Relaxed surfaces of PtTe2 (P-3m1)

Miller indices refer to the conventional cell with roughly a = 4.0 Å, c = 5.2 Å. A slab's termination, or an adsorbate's site, needn't be the most stable one. Unless it was free, the lattice is the bulk crystal's, which may come from another functional.

A (0001) slab with O added as an adsorbate (OPt6Te12), relaxed in RPBE with the first 9 atoms held:
19
Lattice="0 7.002 0 -6.0639 3.501 0 0 0 22.3618" pbc="T T F"
Te -2.021 1.167 4.006
Te -4.043 4.668 4.006
Te 0 4.668 4.006
Pt 0 0 5.405
Pt -2.021 3.501 5.405
Pt -4.043 7.002 5.405
Te -4.043 2.334 6.804
Te 0 2.334 6.804
Te -2.021 5.835 6.804
Te -2.021 1.205 12.739
Te -4.134 4.675 12.927
Te -5.972 8.176 12.927
Pt -2.021 3.461 14.193
Pt -3.944 7.004 14.27
Pt -0.098 7.004 14.27
Te -2.021 5.736 15.637
Te -0.3 2.158 15.816
Te -3.743 9.16 15.816
O -2.021 1.647 16.859

A (0001) slab with OH added as an adsorbate (HOPt6Te12), relaxed in RPBE with the first 9 atoms held:
20
Lattice="0 7.002 0 -6.0639 3.501 0 0 0 22.3618" pbc="T T F"
Te -2.021 1.167 4.006
Te -4.043 4.668 4.006
Te 0 4.668 4.006
Pt 0 0 5.405
Pt -2.021 3.501 5.405
Pt -4.043 7.002 5.405
Te -4.043 2.334 6.804
Te 0 2.334 6.804
Te -2.021 5.835 6.804
Te -3.99 5.378 12.448
Te -0.053 5.378 12.448
Te -2.021 1.802 12.497
Pt -6.023 4.187 13.878
Pt -2.021 4.152 13.891
Pt -4.083 7.688 13.878
Te -2.021 6.479 15.224
Te -4.038 3 15.275
Te -0.004 3 15.275
O -2.021 5.895 17.237
H -2.021 6.703 17.782
